Relaxed surfaces of MnGa4 (Im-3m)

Miller indices refer to the conventional cell with roughly a = 5.5 Å. A slab's termination, or an adsorbate's site, needn't be the most stable one. Unless it was free, the lattice is the bulk crystal's, which may come from another functional.

A (110) slab with Ga12 beyond the crystal's formula (Ga44Mn8, net moment 0.8 μB), relaxed in r2SCAN:
52
Lattice="7.8754 0 0 0 11.1375 0 0 0 26.0931" pbc="T T F"
Ga 1.968 8.326 8.309
Ga 5.907 8.326 8.309
Ga 3.938 9.845 8.731
Ga 3.938 6.807 8.839
Ga 0 6.733 8.861
Ga 0 4.257 8.974
Ga 0 9.789 9.103
Ga 3.938 1.072 9.412
Ga 3.938 4.426 9.395
Ga 0 1.864 9.496
Ga 1.939 6.972 10.91
Ga 5.936 6.972 10.91
Ga 1.999 9.793 10.934
Ga 5.876 9.793 10.934
Mn 3.938 8.365 10.977
Mn 0 0.065 11.095
Mn 3.938 2.763 11.093
Ga 1.89 4.091 11.08
Ga 5.985 4.091 11.08
Ga 1.988 1.368 11.235
Ga 5.887 1.368 11.235
Mn 0 5.531 11.165
Ga 3.938 6.958 12.925
Ga 3.938 9.748 12.939
Ga 3.938 4.195 13.033
Ga 0 9.687 12.955
Ga 3.938 1.45 13.138
Ga 0 6.943 13.06
Ga 0 1.389 13.154
Ga 0 4.18 13.168
Mn 3.938 5.607 14.928
Ga 1.949 9.77 14.858
Ga 5.926 9.77 14.858
Ga 2.048 7.046 15.013
Ga 5.828 7.046 15.013
Mn 0 8.374 15
Mn 3.938 11.073 14.998
Mn 0 2.772 15.116
Ga 1.938 1.344 15.159
Ga 5.937 1.344 15.159
Ga 1.998 4.165 15.183
Ga 5.877 4.165 15.183
Ga 3.938 9.273 16.597
Ga 0 6.711 16.698
Ga 0 10.065 16.681
Ga 3.938 1.349 16.99
Ga 3.938 6.88 17.119
Ga 3.938 4.404 17.232
Ga 0 4.331 17.254
Ga 0 1.292 17.362
Ga 1.97 2.811 17.784
Ga 5.906 2.811 17.784

A (110) slab with Ga14 beyond the crystal's formula (Ga46Mn8, net moment 0.9 μB), relaxed in r2SCAN:
54
Lattice="7.8754 0 0 0 11.1375 0 0 0 26.0931" pbc="T T F"
Ga 1.712 10.984 7.078
Ga 1.913 8.418 8.331
Ga 5.884 8.396 8.257
Ga 7.851 6.886 8.709
Ga 3.25 1.3 8.948
Ga 3.951 9.986 8.945
Ga 7.741 9.987 8.973
Ga 3.896 6.978 9.126
Ga 0.464 1.318 9.201
Ga 0.058 4.53 9.401
Ga 3.854 3.656 9.48
Ga 5.917 1.403 10.882
Ga 5.951 6.879 10.86
Ga 1.934 6.92 10.996
Mn 7.866 8.339 10.973
Ga 2.001 9.719 10.978
Ga 5.855 9.706 10.96
Mn 0.017 2.811 11.072
Ga 5.91 4.158 11.129
Mn 3.934 5.502 11.081
Mn 3.958 0.051 11.174
Ga 2.04 1.471 11.331
Ga 1.94 4.226 11.306
Ga 7.809 6.942 12.946
Ga 7.813 9.723 12.933
Ga 7.802 1.364 13.011
Ga 4.026 7.018 12.959
Ga 7.787 4.119 13.134
Ga 4.004 4.196 13.147
Ga 4.011 9.774 13.082
Ga 4 1.415 13.16
Ga 1.998 6.911 14.787
Ga 1.897 9.667 14.762
Mn 7.855 11.086 14.919
Mn 0.003 5.636 15.012
Ga 5.904 6.98 14.964
Mn 3.921 8.326 15.021
Ga 1.937 1.418 15.115
Ga 5.958 1.432 15.133
Mn 3.947 2.798 15.12
Ga 2.004 4.217 15.097
Ga 5.862 4.258 15.233
Ga 5.896 9.734 15.211
Ga 0.084 7.482 16.613
Ga 3.879 6.607 16.692
Ga 3.473 9.82 16.892
Ga 0.042 4.16 16.967
Ga 4.072 1.151 17.12
Ga 7.862 1.152 17.148
Ga 0.688 9.837 17.145
Ga 3.962 4.251 17.384
Ga 2.025 2.719 17.762
Ga 5.929 2.742 17.836
Ga 2.225 0.153 19.015

A (110) slab with Ga14 beyond the crystal's formula (Ga46Mn8, net moment 0.3 μB), relaxed in r2SCAN:
54
Lattice="9.6453 0 0 3.2151 9.0937 0 0 0 26.0931" pbc="T T F"
Ga 6.349 7.741 8.244
Ga 11.058 7.665 8.209
Ga 8.275 5.893 8.348
Ga 5.048 5.291 8.913
Ga 3.94 7.89 8.938
Ga 3.828 1.166 8.997
Ga 2.94 3.612 8.966
Ga 10.689 5.28 9.051
Ga 8.888 8.528 9.115
Ga 8.958 0.879 9.309
Ga 7.063 3.731 9.318
Ga 10.488 2.419 10.936
Ga 7.226 6.791 10.891
Ga 2.35 0.017 10.952
Ga 5.607 2.122 10.981
Mn 8.049 2.278 11.042
Ga 12.053 6.826 11.03
Mn 3.209 2.268 11.138
Ga 8.89 4.553 11.053
Mn 4.812 6.812 11.083
Mn 9.656 6.823 11.061
Ga 10.485 9.079 11.186
Ga 4.042 4.517 11.286
Ga 3.953 1.065 13.049
Ga 8.897 1.182 13.046
Ga 7.234 3.451 12.983
Ga 10.394 5.638 13.047
Ga 5.692 5.755 13.044
Ga 8.763 7.917 13.023
Ga 2.411 3.369 13.111
Ga 4.097 7.997 13.071
Ga 5.603 2.303 14.807
Ga 12.02 6.835 14.907
Mn 4.834 0.008 15.011
Ga 10.401 2.267 15.04
Mn 6.437 4.553 14.955
Mn 12.85 9.09 15.032
Mn 11.242 4.542 15.051
Ga 4.038 4.699 15.112
Ga 7.295 6.804 15.141
Ga 10.453 9.088 15.063
Ga 2.419 0.029 15.202
Ga 8.802 4.401 15.157
Ga 2.582 3.089 16.775
Ga 10.333 5.941 16.784
Ga 8.601 1.54 17.042
Ga 3.972 7.386 16.978
Ga 6.705 3.208 17.127
Ga 5.817 5.654 17.096
Ga 4.598 1.529 17.18
Ga 8.92 8.024 17.155
Ga 1.371 0.928 17.745
Ga 6.511 8.173 17.849
Ga 11.447 8.249 17.884

A (110) slab with Ga8 beyond the crystal's formula (Ga56Mn12, net moment 2.2 μB), relaxed in r2SCAN:
68
Lattice="7.8754 0 0 0 11.1375 0 0 0 30.0307" pbc="T T F"
Ga 5.848 7.997 8.295
Ga 6.534 5.47 8.684
Ga 0.995 6.549 8.716
Ga 4.17 9.719 8.965
Ga 4.308 4.257 9.111
Ga 3.573 6.82 9.074
Ga 3.935 0.996 9.373
Ga 0.005 8.847 9.687
Ga 1.968 4.231 10.838
Ga 1.833 1.493 10.942
Ga 2.127 9.908 10.882
Ga 5.994 1.396 11.002
Mn 3.934 2.773 11.003
Ga 5.866 6.964 11.031
Ga 6.039 4.068 11.098
Mn 0.01 5.633 11.069
Mn 3.927 8.371 11.114
Ga 5.841 9.81 11.117
Mn 0.023 11.041 11.12
Ga 1.921 7.08 11.239
Ga 0.016 1.396 13.002
Ga 3.912 1.389 12.994
Ga 0.053 4.187 12.993
Ga 3.91 4.205 12.968
Ga 3.952 6.97 13.053
Ga 7.836 6.964 13.091
Ga 0.052 9.739 13.116
Ga 3.9 9.742 13.065
Ga 5.903 1.398 14.921
Ga 5.902 4.171 14.944
Mn 3.938 0 15.015
Ga 1.967 1.384 14.973
Mn 0.007 2.797 14.965
Ga 1.98 4.173 14.977
Mn 3.938 5.569 15.015
Ga 1.973 6.966 15.086
Ga 5.896 6.964 15.054
Mn 7.868 8.341 15.065
Ga 1.972 9.739 15.11
Ga 5.908 9.753 15.057
Ga 7.824 1.398 16.914
Ga 0.04 4.173 16.939
Ga 3.975 1.395 16.966
Ga 3.924 4.168 16.978
Ga 7.822 6.95 17.038
Ga 3.963 9.749 17.037
Ga 7.859 9.742 17.029
Ga 3.965 6.933 17.062
Ga 5.954 4.057 18.792
Mn 7.852 0.097 18.911
Ga 2.034 1.327 18.914
Mn 3.948 2.767 18.916
Ga 1.836 7.069 18.933
Ga 2.009 4.174 18.999
Mn 7.866 5.504 18.961
Mn 3.942 8.364 19.028
Ga 1.881 9.742 19.029
Ga 5.749 1.23 19.149
Ga 6.043 9.644 19.088
Ga 5.907 6.906 19.193
Ga 7.871 2.29 20.343
Ga 3.94 10.142 20.658
Ga 3.567 6.881 20.92
Ga 4.303 4.318 20.957
Ga 3.705 1.418 21.065
Ga 6.88 4.589 21.314
Ga 1.341 5.667 21.347
Ga 2.028 3.141 21.735

A (110) slab with Ga6 beyond the crystal's formula (Ga54Mn12, net moment 0.2 μB), relaxed in r2SCAN:
66
Lattice="7.8754 0 0 0 11.1375 0 0 0 30.0307" pbc="T T F"
Ga 2.581 7.311 8.422
Ga 5.291 7.307 8.423
Ga 3.937 9.551 8.96
Ga 7.873 6.966 9.077
Ga 0.003 9.482 9.341
Ga 3.938 0.813 9.476
Ga 3.936 5.503 9.969
Ga 1.828 4.127 10.834
Ga 6.046 4.127 10.833
Ga 1.798 1.524 10.872
Ga 6.078 1.524 10.871
Mn 3.937 2.832 10.953
Ga 5.818 9.838 11.049
Mn -0.001 5.62 11.137
Mn 3.938 8.304 11.122
Ga 2.058 9.839 11.051
Mn 0 11.085 11.123
Ga 1.936 6.991 11.186
Ga 5.937 6.989 11.187
Ga 3.938 1.386 12.941
Ga 0 1.38 13.021
Ga 0 4.155 13.006
Ga 3.938 4.175 12.985
Ga 0 6.955 13.114
Ga 3.937 6.959 13.084
Ga 0 9.735 13.067
Ga 3.938 9.728 13.06
Mn 3.938 0 15.015
Ga 1.976 1.399 14.972
Ga 5.9 1.398 14.973
Mn 0 2.776 14.978
Ga 1.974 4.17 14.972
Ga 5.901 4.17 14.972
Mn 3.938 5.569 15.015
Ga 1.974 6.968 15.059
Ga 5.901 6.968 15.059
Mn 0 8.361 15.052
Ga 1.976 9.739 15.058
Ga 5.9 9.739 15.059
Ga 0 4.183 16.917
Ga 3.938 4.178 16.947
Ga 0 1.402 16.964
Ga 3.937 1.409 16.97
Ga 0 6.983 17.025
Ga 3.938 6.963 17.046
Ga 0 9.758 17.01
Ga 3.937 9.751 17.09
Ga 1.938 4.148 18.844
Ga 5.939 4.147 18.845
Mn 0 0.052 18.907
Mn 3.938 2.833 18.909
Mn 0.001 5.517 18.894
Ga 2.057 1.3 18.981
Ga 5.817 1.299 18.979
Mn 3.938 8.306 19.078
Ga 1.829 7.011 19.198
Ga 6.047 7.011 19.196
Ga 1.798 9.613 19.16
Ga 6.077 9.613 19.159
Ga 3.94 5.635 20.062
Ga 3.938 10.324 20.555
Ga 7.873 1.656 20.69
Ga 0.003 4.172 20.954
Ga 3.938 1.587 21.071
Ga 2.585 3.831 21.608
Ga 5.295 3.827 21.608

A (110) slab with Ga6 beyond the crystal's formula (Ga54Mn12, net moment 0.7 μB), relaxed in r2SCAN:
66
Lattice="9.6453 0 0 3.2151 9.0937 0 0 0 30.0307" pbc="T T F"
Ga 4.984 5.033 8.513
Ga 2.664 3.823 8.701
Ga 9.925 4.604 8.69
Ga 7.429 4.473 8.864
Ga 3.591 1.635 9.488
Ga 4.565 7.209 9.72
Ga 9.56 6.958 9.95
Ga 7.411 0.17 10.736
Ga 0.876 2.232 10.783
Ga 5.82 2.266 10.887
Ga 7.113 6.835 10.897
Ga 3.931 4.53 11.011
Mn 8.158 9.09 10.973
Mn 6.341 4.57 11.112
Mn 11.141 4.586 11.067
Ga 11.972 6.874 11.132
Mn 3.341 9.053 11.085
Ga 8.739 4.41 11.226
Ga 5.729 9.066 11.185
Ga 4.138 1.175 13.013
Ga 8.831 1.186 12.964
Ga 2.407 3.383 12.996
Ga 5.553 5.713 13.028
Ga 8.941 7.971 12.981
Ga 7.126 3.402 13.08
Ga 10.416 5.645 13.086
Ga 3.986 7.998 13.116
Ga 0.805 2.269 14.961
Mn 3.215 2.273 15.015
Mn 8.038 2.273 15.015
Ga 3.981 4.548 15.041
Ga 8.799 4.552 15.041
Mn 4.823 6.82 15.015
Ga 7.239 6.843 14.973
Mn 9.645 6.82 15.015
Ga 5.664 9.092 14.99
Ga 10.492 9.089 14.989
Ga 5.625 2.278 15.069
Ga 2.407 6.797 15.057
Ga 5.659 5.643 16.915
Ga 8.874 7.996 16.944
Ga 8.95 1.145 16.951
Ga 4.023 1.163 17.034
Ga 2.292 3.372 17.018
Ga 10.35 5.669 17.05
Ga 4.092 7.928 17.003
Ga 7.245 3.361 17.067
Ga 7.337 0.136 18.804
Ga 3.916 4.574 18.845
Mn 6.305 4.588 18.946
Ga 7.319 6.766 18.899
Mn 3.304 9.071 18.919
Ga 2.499 0.017 19.02
Mn 8.15 9.054 18.963
Ga 10.256 2.281 19.143
Mn 11.133 4.55 19.058
Ga 2.533 6.805 19.134
Ga 5.555 2.315 19.248
Ga 8.664 4.377 19.294
Ga 9.73 6.683 20.081
Ga 5.08 6.432 20.311
Ga 2.839 2.911 20.543
Ga 8.647 0.074 21.166
Ga 3.766 0.723 21.33
Ga 9.366 9.036 21.34
Ga 4.661 8.608 21.518

A (110) slab with Ga2 beyond the crystal's formula (Ga26Mn6, net moment 1.2 μB), relaxed in r2SCAN:
32
Lattice="5.5687 0 0 0 7.8754 0 0 0 30.0307" pbc="T T F"
Ga 3.463 4.82 8.983
Ga 4.242 7.261 9.045
Ga 1.845 0.022 9.447
Ga 4.092 1.909 10.792
Ga 1.261 2.098 10.969
Ga 1.319 5.772 10.961
Mn 0.008 7.864 11.03
Mn 2.81 3.921 11.125
Ga 4.21 5.879 11.405
Ga 1.402 0.049 13.002
Ga 4.178 0.103 13.024
Ga 4.191 3.793 13.057
Ga 1.396 3.91 13.057
Ga 4.16 5.896 14.93
Mn 2.784 0 15.015
Mn 0 3.938 15.015
Ga 1.358 5.936 14.972
Ga 4.211 1.94 15.058
Ga 1.409 1.98 15.1
Ga 4.173 3.965 16.974
Ga 1.378 4.083 16.974
Ga 1.39 7.773 17.007
Ga 4.167 7.827 17.028
Ga 1.359 1.996 18.626
Mn 2.759 3.954 18.905
Mn 5.561 0.011 19.001
Ga 4.25 2.103 19.069
Ga 4.307 5.778 19.061
Ga 1.477 5.966 19.239
Ga 3.724 7.854 20.584
Ga 1.327 0.614 20.986
Ga 2.106 3.056 21.047

A (110) slab with Ga38 beyond the crystal's formula (Ga54Mn4, net moment 0.1 μB), relaxed in r2SCAN:
58
Lattice="5.5687 0 0 0 15.7507 0 0 0 26.0931" pbc="T T F"
Ga -0.001 7.972 7.998
Ga 2.784 7.989 8.019
Ga 2.79 3.374 8.144
Ga 2.788 12.029 8.159
Ga 0.004 11.966 8.255
Ga 4.209 1 8.634
Ga 0.012 3.401 8.618
Ga 1.346 0.986 8.655
Ga 1.422 5.738 8.808
Ga 4.16 5.729 8.773
Ga 1.392 14.161 9.079
Ga 4.172 14.174 9.056
Ga 2.784 9.998 9.84
Ga 0 9.872 9.912
Ga 2.784 1.98 10.713
Ga 1.475 7.59 10.74
Ga 4.126 7.568 10.719
Ga 1.311 4.17 10.97
Ga 4.242 4.181 10.955
Ga 1.334 12.276 11.033
Ga 4.197 12.291 11.011
Ga 1.401 15.507 11.331
Ga 4.184 15.516 11.314
Ga 1.396 9.874 12.58
Ga 4.178 9.879 12.559
Mn 0 7.899 12.719
Mn 2.784 3.938 13.047
Ga 1.353 5.924 13.018
Ga 4.21 5.927 13.008
Mn 2.784 11.813 13.047
Ga 1.359 1.948 13.085
Ga 4.216 1.951 13.075
Mn 0 15.727 13.374
Ga 1.391 13.747 13.534
Ga 4.173 13.752 13.513
Ga 1.385 8.111 14.779
Ga 4.168 8.119 14.762
Ga 1.327 3.694 15.138
Ga 4.258 3.705 15.123
Ga 1.372 11.335 15.083
Ga 4.235 11.35 15.06
Ga 1.443 0.307 15.374
Ga 4.093 0.286 15.353
Ga 2.785 5.895 15.381
Ga 0 13.754 16.181
Ga 2.784 13.628 16.253
Ga 1.396 9.453 17.037
Ga 4.177 9.466 17.014
Ga 1.409 2.146 17.32
Ga 4.146 2.137 17.285
Ga 4.223 6.889 17.438
Ga 5.557 4.474 17.475
Ga 1.359 6.876 17.459
Ga 5.565 11.66 17.838
Ga 2.778 4.501 17.949
Ga 2.781 11.597 17.934
Ga 2.785 15.638 18.074
Ga 0.001 15.654 18.095
